Relaxed structures from a DFT study of these cases:
- an O vacancy with added 2 H near the interface of amorphous Al2O3 on amorphous InGa3Zn2O8
- an O vacancy near the interface of amorphous Al2O3 on amorphous InGa3Zn2O8

They can include metastable forms and reference structures, such as a clean host or a free molecule. Learned potentials proposed many of the starting structures, and made any amorphous part.

A periodic cell (Al52Ga30H2In10O157Zn20, charge +2), relaxed in r2SCAN:
271
Lattice="11 0 0 0 11 0 0 0 25.3497" pbc="T T T"
Ga 8.344 3.855 0.234
O 7.851 9.358 0.253
O 0.282 9.905 0.327
In 2.526 3.909 0.419
Zn 7.467 0.28 0.665
Zn 3.602 0.644 0.67
O 5.614 7.216 0.818
Ga 9.578 9.088 0.94
Ga 5.548 5.25 0.955
Ga 3.423 7.346 1.067
O 5.812 3.168 1.217
O 8.921 5.426 1.156
O 3.688 5.465 1.211
In 10.936 6.176 1.174
O 1.499 7.714 1.244
O 8.978 2.774 1.625
O 2.971 2.276 1.651
Zn 10.934 2.901 1.679
O 0.369 1.011 1.785
O 3.315 10.129 1.825
Zn 1.469 9.694 1.922
O 6.258 0.283 2.199
O 8.978 10.509 2.192
O 0.758 4.523 2.336
O 9.854 7.753 2.323
Ga 6.011 2.032 2.597
O 6.009 5.48 2.817
Zn 8.28 6.355 2.755
O 3.92 7.838 2.877
Ga 10.288 0.386 3.139
O 7.262 7.95 3.237
Zn 8.672 3.535 3.307
Ga 2.788 1.962 3.422
Ga 5.612 7.241 3.365
In 7.29 9.981 3.506
O 0.378 9.832 3.626
Ga 3.879 9.869 3.556
O 4.618 2.494 3.814
Zn 4.719 4.51 3.825
Ga 10.704 8.079 3.921
O 7.191 2.323 4.044
Ga 1.313 4.84 4.059
O 0.998 6.775 4.091
O 2.849 0.34 4.207
O 9.925 1.824 4.301
O 8.757 5.146 4.279
O 1.728 2.941 4.525
Zn 2.867 7.172 4.512
O 5.439 9.872 4.561
O 3.132 5.188 4.728
O 8.605 10.639 5.032
O 5.148 7.235 5.233
O 3.034 8.959 5.239
Zn 1.591 10.303 5.162
Ga 8.285 1.459 5.342
Ga 5.561 2.384 5.472
O 5.884 4.22 5.546
O 9.953 7.933 5.584
Zn 10.682 2.938 5.752
O 0.56 4.689 5.811
In 7.833 4.852 6.103
Ga 4.759 8.901 6.116
Zn 10.969 6.412 6.346
O 6.661 1.155 6.356
Zn 4.894 5.768 6.378
O 8.745 2.905 6.533
In 2.467 3.741 6.49
O 4.06 2.325 6.587
In 9.13 9.494 6.707
O 0.465 10.239 6.694
O 7.019 8.992 7.215
O 0.797 2.517 7.352
O 9.303 5.801 7.446
O 1.46 7.065 7.438
O 4.611 10.445 7.418
H 8.873 6.662 7.547
O 6.518 5.808 7.621
Zn 1.278 0.64 7.695
Ga 6.607 10.751 7.686
O 3.765 4.929 7.763
Ga 0.93 8.739 7.798
O 4.344 7.926 7.904
Ga 4.313 1.272 8.038
O 8.545 0.087 8.149
O 10.162 8.702 8.421
In 7.617 2.589 8.564
Zn 2.953 6.56 8.618
O 2.722 1.262 8.849
Ga 5.493 4.601 8.81
In 6.326 7.601 8.846
O 2.129 9.628 8.831
O 5.955 1.06 8.921
Ga 3.977 9.431 9.02
Ga 0.273 2.798 9.13
Zn 9.27 5.299 9.427
O 9.55 3.384 9.496
O 0.085 0.935 9.63
O 1.592 3.961 9.74
Ga 9.417 0.075 9.821
O 4.576 3.127 9.832
O 5.679 9.454 9.848
O 5.13 6.047 9.936
O 8.091 7.004 9.871
Ga 9.681 7.976 10.034
Zn 1.887 0.125 10.235
O 10.588 6.428 10.32
H 5.183 2.602 10.382
O 8.113 1.167 10.593
O 2.55 6.962 10.634
Zn 6.304 0.135 10.718
Ga 2.959 3.203 10.741
O 9.731 9.585 10.979
O 3.113 9.85 11.148
In 1.069 5.398 11.297
O 2.356 1.659 11.517
Ga 4.3 6.405 11.611
In 9.184 2.665 11.706
Zn 7.695 6.34 11.77
O 3.338 4.646 11.947
Ga 2.276 8.409 11.925
O 5.255 1.154 12.006
O 0.012 3.608 12.039
O 8.168 4.515 12.063
O 5.959 7.063 12.253
Zn 3.654 0.214 12.496
O 10.234 1.055 12.793
Ga 1.02 1.456 12.821
O 8.423 7.928 12.863
O 0.626 8.347 12.887
Ga 9.82 9.158 12.856
O 3.467 7.511 13.01
O 0.765 5.665 13.33
Ga 6.149 1.944 13.39
O 1.958 10.942 13.443
Ga 6.648 8.322 13.468
O 7.994 2.182 13.59
O 5.941 3.762 13.562
Zn 4.05 4.202 13.695
O 6.506 10.128 13.696
Al 0.176 4.085 13.849
Al 7.813 4.144 13.779
O 1.356 2.75 14.005
Al 0.747 7.126 14.253
O 9.715 10.054 14.443
O 9.524 4.06 14.533
Ga 9.413 0.976 14.587
O 7.49 5.669 14.709
Al 3.755 7.545 14.841
O 4.193 5.741 14.976
O 5.773 7.656 15.04
O 5.488 1.419 15.076
O 3.426 9.348 15.089
Al 2.048 10.481 15.138
O 10.331 7.328 15.241
O 2.096 6.887 15.306
Al 6.448 10.895 15.27
O 3.29 3.476 15.47
Al 5.878 5.825 15.576
Al 8.78 6.528 15.675
O 10.541 1.938 15.843
Al 1.508 2.54 15.792
O 0.826 4.321 15.787
Al 2.524 5.179 15.833
O 8.04 0.422 15.869
O 2.329 0.98 16.001
Al 9.981 9.018 15.957
O 0.72 9.664 16.015
Al 4.79 2.751 16.143
O 8.296 8.246 16.062
Al 9.838 3.603 16.347
O 5.859 4.159 16.412
O 5.778 9.837 16.48
Al 6.633 8.248 16.71
Al 4.118 9.392 16.744
O 8.145 2.905 16.93
O 9.031 5.22 16.873
O 4.106 7.671 16.994
O 6.727 6.405 17.13
Al 7.364 4.459 17.332
Al 8.027 1.244 17.456
O 4.381 1.995 17.643
O 2.634 5.324 17.581
O 2.956 10.236 17.633
O 1.619 2.605 17.732
Al 1.206 9.652 17.757
Al 2.759 1.064 17.899
Al 2.935 6.996 18.136
O 10.263 9.151 18.067
O 10.398 3.507 18.164
O 1.48 7.989 18.228
O 6.604 0.648 18.314
Al 1.282 4.362 18.361
O 6.921 8.572 18.438
O 9.436 0.841 18.453
Al 10.996 1.836 18.516
O 0.981 0.248 18.557
O 0.208 5.757 18.587
Al 9.544 5.09 18.943
Al 7.328 6.867 18.909
Al 10.837 7.465 18.949
O 7.591 4.819 19.053
O 9.078 6.9 19.054
Al 5.216 1.601 19.199
Al 9.533 10.274 19.327
Al 6.459 10.096 19.369
O 3.48 0.979 19.651
O 4.81 9.379 19.652
O 3.538 6.817 19.767
O 6.045 2.949 20.127
O 1.982 4.257 20.069
O 6.047 6.474 20.08
O 0.559 1.928 20.224
O 8.04 10.095 20.217
Al 1.073 0.177 20.461
Al 6.231 4.736 20.524
O 5.792 0.497 20.615
Al 4.986 7.857 20.641
O 2.201 9.773 20.594
O 9.856 4.734 20.667
O 0.263 7.533 20.674
Al 3.876 10.521 20.665
Al 3.022 5.52 20.826
O 10.527 10.345 20.753
Al 1.39 3.044 21.246
O 4.456 4.643 21.414
Al 6.651 1.849 21.477
Al 0.11 5.86 21.529
Al 1.813 8.172 21.534
O 6.323 8.6 21.636
O 1.864 6.261 21.925
O 3.67 8.178 21.905
Al 7.693 9.58 21.885
O 8.333 2.357 21.975
O 7.267 4.899 22.036
Al 8.959 4.225 22.147
O 1.084 0.436 22.262
O 2.767 2.467 22.265
O 0.466 3.975 22.387
O 4.001 10.944 22.485
Al 10.713 10.193 22.58
Al 4.211 3.413 22.67
O 9.185 9.068 22.713
O 9.858 6.045 22.778
O 7.192 0.102 22.86
O 5.7 2.471 22.851
Al 2.56 0.831 23.043
O 0.912 8.856 23.051
Al 8.529 1.362 23.462
Al 6.652 5.772 23.458
O 5.079 6.402 23.538
Al 9.313 7.488 23.549
Al 4.27 7.916 23.514
Al 5.462 10.799 23.52
O 10.031 0.476 23.89
O 9.314 3.769 23.954
Al 0.082 3.96 24.065
O 7.652 7.116 24.069
O 5.441 9.15 24.175
O 4.109 3.496 24.438
O 2.152 0.539 24.703
O 2.955 8.033 24.695
Al 5.759 2.603 24.767
O 6.683 4.577 24.842
Al 1.133 8.413 24.798
O 5.196 0.855 24.919
O 7.585 1.919 24.875
O 0.978 5.161 24.984
O 10.34 7.72 24.993
O 0.555 2.6 25.098
Al 6.63 8.189 25.085
Al 0.443 0.756 25.241

A periodic cell (Al52Ga30H2In10O157Zn20, charge +2), relaxed in r2SCAN:
271
Lattice="11 0 0 0 11 0 0 0 25.3497" pbc="T T T"
Ga 8.35 3.853 0.212
O 7.841 9.36 0.222
O 0.281 9.889 0.28
In 2.523 3.892 0.398
Zn 7.49 0.297 0.66
Zn 3.61 0.662 0.668
O 5.6 7.19 0.769
Ga 9.572 9.083 0.9
Ga 5.542 5.222 0.954
Ga 3.421 7.318 1.021
O 5.79 3.178 1.209
O 3.68 5.446 1.181
O 8.915 5.422 1.152
In 10.933 6.172 1.185
O 1.495 7.698 1.221
O 9.011 2.782 1.589
O 0.393 0.983 1.737
O 2.979 2.285 1.661
Zn 10.958 2.869 1.656
O 3.305 10.1 1.748
Zn 1.457 9.69 1.878
O 8.984 10.522 2.124
O 6.272 0.341 2.183
O 0.738 4.498 2.336
O 9.847 7.767 2.301
Ga 6.039 2.084 2.62
Zn 8.273 6.37 2.744
O 5.997 5.48 2.807
O 3.905 7.799 2.818
Ga 10.295 0.376 3.091
O 7.255 7.963 3.13
Zn 8.729 3.637 3.238
Ga 5.61 7.257 3.322
Ga 2.796 1.973 3.429
In 7.288 9.985 3.436
Ga 3.863 9.854 3.467
O 0.378 9.829 3.585
Zn 4.72 4.533 3.85
O 4.622 2.497 3.857
Ga 10.669 8.102 3.91
O 7.267 2.466 3.955
Ga 1.258 4.81 4.062
O 0.905 6.739 4.072
O 2.866 0.329 4.156
O 9.998 1.813 4.235
O 8.741 5.204 4.293
Zn 2.79 7.145 4.375
O 5.431 9.781 4.412
O 1.733 2.927 4.561
O 3.088 5.199 4.689
O 8.603 10.674 4.936
O 2.984 8.911 5.108
Zn 1.595 10.303 5.107
Ga 8.297 1.511 5.202
O 5.206 7.221 5.188
Ga 5.435 2.391 5.561
O 5.811 4.224 5.586
O 9.976 8.039 5.603
Zn 10.779 2.828 5.755
O 0.514 4.665 5.824
Ga 4.688 8.861 5.99
In 7.79 4.754 6.095
O 6.658 1.174 6.185
Zn 10.874 6.404 6.289
O 8.844 2.883 6.424
Zn 4.872 5.847 6.402
In 2.446 3.861 6.499
In 9.124 9.622 6.674
O 0.565 10.336 6.699
O 4.005 2.406 6.758
O 4.664 10.385 7.093
O 7.142 9.046 7.282
O 0.964 2.482 7.426
O 9.18 5.858 7.383
O 1.278 7.088 7.447
H 8.698 6.694 7.466
Ga 6.478 10.781 7.471
Zn 1.573 0.648 7.66
O 3.604 5.139 7.746
O 6.407 5.74 7.744
O 4.293 7.952 7.82
Ga 0.853 8.796 7.766
O 8.638 0.286 8.039
Ga 4.437 1.806 8.436
In 7.816 2.454 8.472
O 10.114 8.96 8.5
Zn 2.81 6.813 8.652
Ga 3.932 9.701 8.734
O 6.058 1.041 8.816
In 6.226 7.705 8.834
O 3.1 0.668 8.869
Ga 5.179 4.79 8.858
O 2.093 9.376 8.942
Ga 0.344 2.744 9.183
Zn 9.18 5.245 9.307
O 9.634 3.346 9.531
O 0.171 0.886 9.668
O 4.519 3.217 9.66
Ga 9.506 10.95 9.689
O 8.023 7.073 9.84
O 5.523 9.538 9.762
O 1.631 3.894 9.864
O 5.071 6.19 10.035
Ga 9.661 7.97 9.992
O 10.478 6.372 10.251
Zn 1.838 10.998 10.297
Zn 6.301 0.16 10.621
O 8.202 0.995 10.595
O 2.434 6.903 10.71
Ga 3.093 3.245 10.853
O 9.764 9.531 11.01
In 0.959 5.377 11.271
O 2.989 9.834 11.29
O 2.408 1.666 11.506
In 9.245 2.447 11.692
Ga 4.264 6.448 11.702
Zn 7.685 6.558 11.72
H 7.066 4.274 11.774
O 5.299 1.05 12.041
O 7.966 4.533 12.039
O 3.476 4.646 12.023
Ga 2.209 8.364 11.959
O 10.823 3.689 12.094
O 5.949 7.078 12.36
Zn 3.702 0.135 12.521
O 10.333 0.988 12.852
Ga 1.123 1.408 12.86
O 8.428 7.93 12.944
Ga 9.835 9.163 12.874
O 0.594 8.324 12.953
O 3.438 7.513 13.064
O 0.794 5.65 13.335
Ga 6.185 1.839 13.403
O 2.023 10.951 13.535
O 8.046 2.16 13.568
O 5.996 3.682 13.557
Ga 6.655 8.337 13.562
Zn 4.116 4.175 13.76
O 6.535 10.134 13.793
Al 0.16 4.088 13.864
Al 7.81 4.081 13.889
O 1.358 2.772 13.99
Al 0.747 7.097 14.287
O 9.714 10.024 14.486
Ga 9.47 0.928 14.634
O 9.51 4.08 14.559
O 7.478 5.638 14.753
Al 3.752 7.541 14.888
O 4.206 5.734 15.009
O 5.527 1.417 15.124
O 5.783 7.652 15.113
O 3.459 9.333 15.153
Al 2.088 10.467 15.21
O 2.097 6.871 15.345
O 10.341 7.294 15.29
Al 6.468 10.891 15.361
O 3.3 3.463 15.49
Al 5.875 5.833 15.636
Al 8.782 6.512 15.704
Al 1.508 2.538 15.794
O 0.82 4.314 15.794
Al 2.528 5.166 15.849
O 8.072 0.425 15.91
O 10.562 1.946 15.853
O 2.336 0.992 16.037
Al 9.997 8.992 15.994
O 0.731 9.653 16.045
O 8.304 8.227 16.095
Al 4.796 2.737 16.177
Al 9.851 3.605 16.377
O 5.861 4.15 16.438
O 5.795 9.823 16.557
Al 6.654 8.236 16.764
Al 4.137 9.366 16.818
O 8.151 2.906 16.932
O 9.037 5.213 16.906
O 4.11 7.643 17.034
O 6.738 6.388 17.178
Al 7.369 4.454 17.361
Al 8.036 1.253 17.49
O 2.639 5.302 17.596
O 2.946 10.234 17.643
O 4.379 1.986 17.67
O 1.618 2.607 17.751
Al 1.206 9.642 17.788
Al 2.754 1.064 17.92
O 10.264 9.14 18.083
O 10.396 3.497 18.183
Al 2.925 6.972 18.155
O 1.479 7.977 18.249
O 6.612 0.647 18.331
Al 1.291 4.352 18.383
O 9.449 0.847 18.47
Al 0.005 1.835 18.537
O 6.946 8.552 18.488
O 0.979 0.246 18.57
O 0.215 5.745 18.592
Al 9.554 5.075 18.963
Al 7.341 6.848 18.954
Al 10.84 7.449 18.969
O 7.601 4.799 19.082
O 9.088 6.882 19.087
Al 5.214 1.582 19.217
Al 9.543 10.277 19.335
Al 6.462 10.081 19.403
O 4.793 9.369 19.613
O 3.471 0.966 19.669
O 3.542 6.801 19.777
O 6.051 2.924 20.136
O 1.99 4.255 20.083
O 6.044 6.453 20.099
O 0.563 1.924 20.242
O 8.055 10.127 20.226
Al 1.08 0.173 20.472
Al 6.225 4.71 20.535
O 5.784 0.47 20.62
Al 4.985 7.851 20.622
O 2.193 9.759 20.584
O 9.877 4.709 20.678
O 0.271 7.507 20.688
Al 3.872 10.494 20.667
Al 3.034 5.511 20.845
O 10.538 10.334 20.757
Al 1.405 3.037 21.255
O 4.462 4.615 21.407
Al 6.659 1.817 21.484
Al 1.815 8.164 21.533
Al 0.132 5.834 21.551
O 6.331 8.632 21.572
O 1.887 6.264 21.944
O 3.679 8.201 21.884
Al 7.703 9.592 21.884
O 8.339 2.35 21.96
O 7.269 4.885 22.034
Al 8.952 4.212 22.139
O 1.092 0.422 22.269
O 2.778 2.448 22.259
O 0.511 3.994 22.393
O 4.004 10.931 22.48
Al 10.716 10.183 22.581
Al 4.22 3.391 22.664
O 9.186 9.06 22.71
O 7.195 0.113 22.849
O 5.708 2.455 22.847
O 9.859 6.025 22.78
Al 2.571 0.819 23.041
O 0.91 8.843 23.039
Al 6.645 5.762 23.449
Al 8.542 1.38 23.459
O 5.075 6.396 23.474
Al 9.309 7.474 23.536
Al 4.269 7.91 23.492
Al 5.464 10.797 23.516
O 10.034 0.478 23.878
O 9.325 3.738 23.933
O 7.645 7.11 24.046
Al 0.088 3.962 24.061
O 5.446 9.138 24.145
O 4.111 3.485 24.426
O 2.167 0.534 24.697
O 2.948 8.009 24.661
Al 5.761 2.597 24.764
O 6.686 4.569 24.826
Al 1.127 8.388 24.78
O 5.199 0.852 24.911
O 7.586 1.928 24.865
O 0.969 5.161 24.992
O 10.331 7.702 24.979
O 0.585 2.595 25.069
Al 6.627 8.182 25.068
Al 0.456 0.745 25.213

A periodic cell (Al52Ga30H2In10O157Zn20, charge +2), relaxed in r2SCAN:
271
Lattice="11 0 0 0 11 0 0 0 25.3497" pbc="T T T"
Ga 8.36 3.884 0.214
O 7.853 9.383 0.226
O 0.283 9.916 0.274
In 2.522 3.917 0.419
Zn 7.518 0.325 0.668
Zn 3.608 0.693 0.666
O 5.612 7.215 0.759
Ga 9.585 9.104 0.901
Ga 5.544 5.241 0.953
Ga 3.437 7.354 1.008
O 8.948 5.45 1.137
O 5.795 3.201 1.207
O 3.687 5.48 1.174
In 10.973 6.196 1.202
O 1.515 7.736 1.2
O 9 2.809 1.598
O 0.39 1.002 1.75
O 2.996 2.304 1.669
Zn 10.947 2.887 1.671
O 3.308 10.118 1.724
Zn 1.455 9.732 1.874
O 8.998 10.556 2.122
O 6.279 0.369 2.175
O 0.788 4.493 2.318
O 9.869 7.797 2.301
Ga 6.043 2.109 2.62
Zn 8.307 6.409 2.726
O 6.014 5.506 2.8
O 3.934 7.836 2.807
Ga 10.299 0.402 3.12
O 7.276 7.997 3.121
Zn 8.71 3.673 3.244
Ga 5.636 7.284 3.306
Ga 2.82 2.006 3.441
Ga 3.874 9.881 3.437
In 7.309 10.018 3.425
O 0.394 9.852 3.588
O 4.641 2.545 3.867
Zn 4.763 4.578 3.884
O 0.971 6.746 3.925
Ga 10.727 8.096 3.906
O 7.269 2.484 3.959
O 2.879 0.348 4.146
Ga 1.288 4.839 4.055
O 10.011 1.859 4.26
O 8.764 5.247 4.268
Zn 2.813 7.168 4.352
O 5.443 9.825 4.385
O 1.765 2.964 4.568
O 3.128 5.235 4.723
O 8.63 10.712 4.922
O 3.004 8.924 5.103
Zn 1.615 10.314 5.105
Ga 8.309 1.55 5.214
O 5.245 7.25 5.184
Ga 5.477 2.46 5.563
O 5.872 4.283 5.62
O 10.08 8.054 5.605
Zn 10.732 2.929 5.783
O 0.547 4.718 5.809
Ga 4.723 8.901 5.937
In 7.846 4.93 6.127
O 6.665 1.212 6.187
Zn 4.848 5.899 6.422
Zn 10.748 6.363 6.444
O 8.802 2.917 6.459
In 2.461 3.882 6.501
In 9.159 9.608 6.633
O 4.023 2.419 6.745
O 0.58 10.317 6.702
O 7.146 9.097 7.133
O 4.684 10.362 7.097
O 0.941 2.514 7.428
O 9.177 5.825 7.403
Ga 6.502 10.82 7.447
O 1.257 7.056 7.492
Zn 1.525 0.676 7.637
O 6.392 5.836 7.742
O 3.671 5.097 7.795
O 4.315 7.911 7.85
Ga 0.851 8.779 7.777
O 8.595 0.275 8.017
Ga 4.396 1.759 8.417
In 7.746 2.493 8.441
O 10.103 8.999 8.514
Zn 2.818 6.77 8.621
In 6.36 7.792 8.624
Ga 5.364 4.569 8.746
Ga 3.937 9.65 8.723
O 3.063 0.611 8.819
O 6.041 1.041 8.807
O 2.102 9.298 8.975
Ga 0.291 2.731 9.177
Zn 9.294 5.247 9.16
O 9.57 3.314 9.53
O 0.152 0.867 9.639
O 4.441 3.141 9.66
O 5.563 9.513 9.714
Ga 9.482 10.935 9.662
O 1.565 3.893 9.873
O 7.913 7.156 9.934
Ga 9.585 7.972 9.961
O 5.167 5.881 10.166
O 10.396 6.38 10.323
Zn 1.832 10.963 10.27
H 6.042 6.141 10.487
Zn 6.292 0.141 10.601
O 8.183 0.987 10.58
O 2.508 6.851 10.736
Ga 3.039 3.222 10.84
O 9.726 9.523 11.012
In 0.916 5.372 11.275
O 3.003 9.819 11.289
O 2.365 1.632 11.486
In 9.225 2.425 11.687
H 7.039 4.279 11.824
Ga 4.185 6.367 11.806
Zn 7.82 6.531 11.818
O 5.292 1.024 12.033
Ga 2.221 8.359 11.965
O 10.789 3.68 12.099
O 7.953 4.516 12.063
O 3.414 4.588 12.067
O 5.942 7.008 12.321
Zn 3.69 0.129 12.522
O 10.315 0.966 12.85
Ga 1.106 1.378 12.86
O 0.592 8.306 12.939
Ga 9.831 9.167 12.866
O 8.42 7.927 13.003
O 3.424 7.512 13.109
O 0.78 5.635 13.336
Ga 6.171 1.814 13.398
Ga 6.611 8.306 13.541
O 2.017 10.928 13.539
O 8.031 2.139 13.569
O 5.98 3.659 13.554
Zn 4.093 4.111 13.787
O 6.505 10.104 13.784
Al 7.799 4.048 13.907
Al 0.148 4.067 13.867
O 1.347 2.748 13.984
Al 0.741 7.086 14.286
O 9.711 10.011 14.488
Ga 9.46 0.911 14.638
O 9.498 4.058 14.565
O 7.468 5.618 14.749
Al 3.739 7.529 14.94
O 4.19 5.709 15.01
O 5.513 1.393 15.12
O 5.771 7.627 15.106
O 3.456 9.326 15.174
Al 2.084 10.452 15.219
O 10.333 7.28 15.285
O 2.079 6.852 15.357
Al 6.454 10.865 15.354
O 3.288 3.437 15.504
Al 5.863 5.81 15.634
Al 8.775 6.498 15.701
Al 1.494 2.52 15.795
O 0.811 4.296 15.783
O 8.056 0.408 15.905
O 10.552 1.932 15.853
Al 2.513 5.146 15.852
O 2.324 0.978 16.041
Al 9.991 8.975 15.995
O 0.724 9.637 16.048
O 8.301 8.21 16.105
Al 4.789 2.712 16.186
Al 9.838 3.59 16.381
O 5.854 4.128 16.435
O 5.791 9.799 16.557
Al 6.653 8.219 16.768
Al 4.134 9.36 16.843
O 8.139 2.89 16.93
O 9.025 5.199 16.903
O 4.089 7.627 17.021
O 6.722 6.372 17.176
Al 7.36 4.44 17.365
Al 8.021 1.235 17.49
O 2.63 5.285 17.596
O 4.369 1.967 17.677
O 2.931 10.226 17.651
O 1.607 2.6 17.751
Al 1.194 9.633 17.794
Al 2.74 1.054 17.928
O 10.259 9.133 18.087
O 10.384 3.489 18.184
Al 2.909 6.956 18.153
O 1.47 7.966 18.249
O 6.6 0.63 18.334
Al 1.285 4.341 18.392
O 9.442 0.841 18.462
Al 10.994 1.83 18.54
O 6.936 8.534 18.493
O 0.968 0.242 18.571
O 0.208 5.736 18.59
Al 9.549 5.067 18.967
Al 7.335 6.832 18.959
Al 10.832 7.439 18.972
O 7.596 4.788 19.084
O 9.082 6.871 19.084
Al 5.205 1.567 19.226
Al 9.545 10.277 19.336
Al 6.456 10.061 19.42
O 4.773 9.364 19.587
O 3.454 0.958 19.679
O 3.539 6.792 19.769
O 6.044 2.911 20.14
O 1.987 4.254 20.087
O 6.036 6.441 20.1
O 0.559 1.928 20.242
O 8.058 10.136 20.222
Al 1.082 0.177 20.473
Al 6.216 4.699 20.544
O 5.77 0.457 20.623
Al 4.979 7.847 20.603
O 2.183 9.754 20.58
O 9.876 4.71 20.682
O 0.263 7.503 20.689
Al 3.864 10.48 20.671
Al 3.033 5.51 20.847
O 10.537 10.342 20.759
Al 1.402 3.036 21.262
O 4.459 4.614 21.408
Al 6.657 1.802 21.492
Al 1.809 8.167 21.533
O 6.334 8.655 21.522
Al 0.133 5.833 21.559
O 1.889 6.272 21.942
O 3.683 8.214 21.868
Al 7.705 9.605 21.882
O 8.337 2.361 21.952
O 7.267 4.891 22.035
Al 8.946 4.214 22.138
O 1.095 0.431 22.267
O 2.778 2.455 22.265
O 0.516 4.004 22.397
O 3.998 10.932 22.484
Al 10.714 10.198 22.584
Al 4.217 3.398 22.674
O 9.184 9.074 22.712
O 7.192 0.137 22.833
O 5.705 2.46 22.849
O 9.86 6.03 22.788
Al 2.571 0.828 23.044
O 0.909 8.854 23.034
Al 6.652 5.78 23.447
Al 8.552 1.413 23.461
O 5.082 6.414 23.454
Al 9.321 7.487 23.541
Al 4.281 7.929 23.476
Al 5.464 10.82 23.516
O 10.035 0.499 23.875
O 9.326 3.732 23.928
O 7.651 7.131 24.037
Al 0.09 3.981 24.066
O 5.469 9.153 24.12
O 4.113 3.503 24.434
O 2.963 8.04 24.644
O 2.163 0.559 24.7
Al 5.763 2.611 24.769
O 6.696 4.594 24.828
Al 1.138 8.412 24.776
O 5.195 0.869 24.91
O 7.586 1.944 24.865
O 0.977 5.184 24.986
O 10.343 7.723 24.98
O 0.578 2.616 25.08
Al 6.643 8.206 25.064
Al 0.453 0.771 25.22
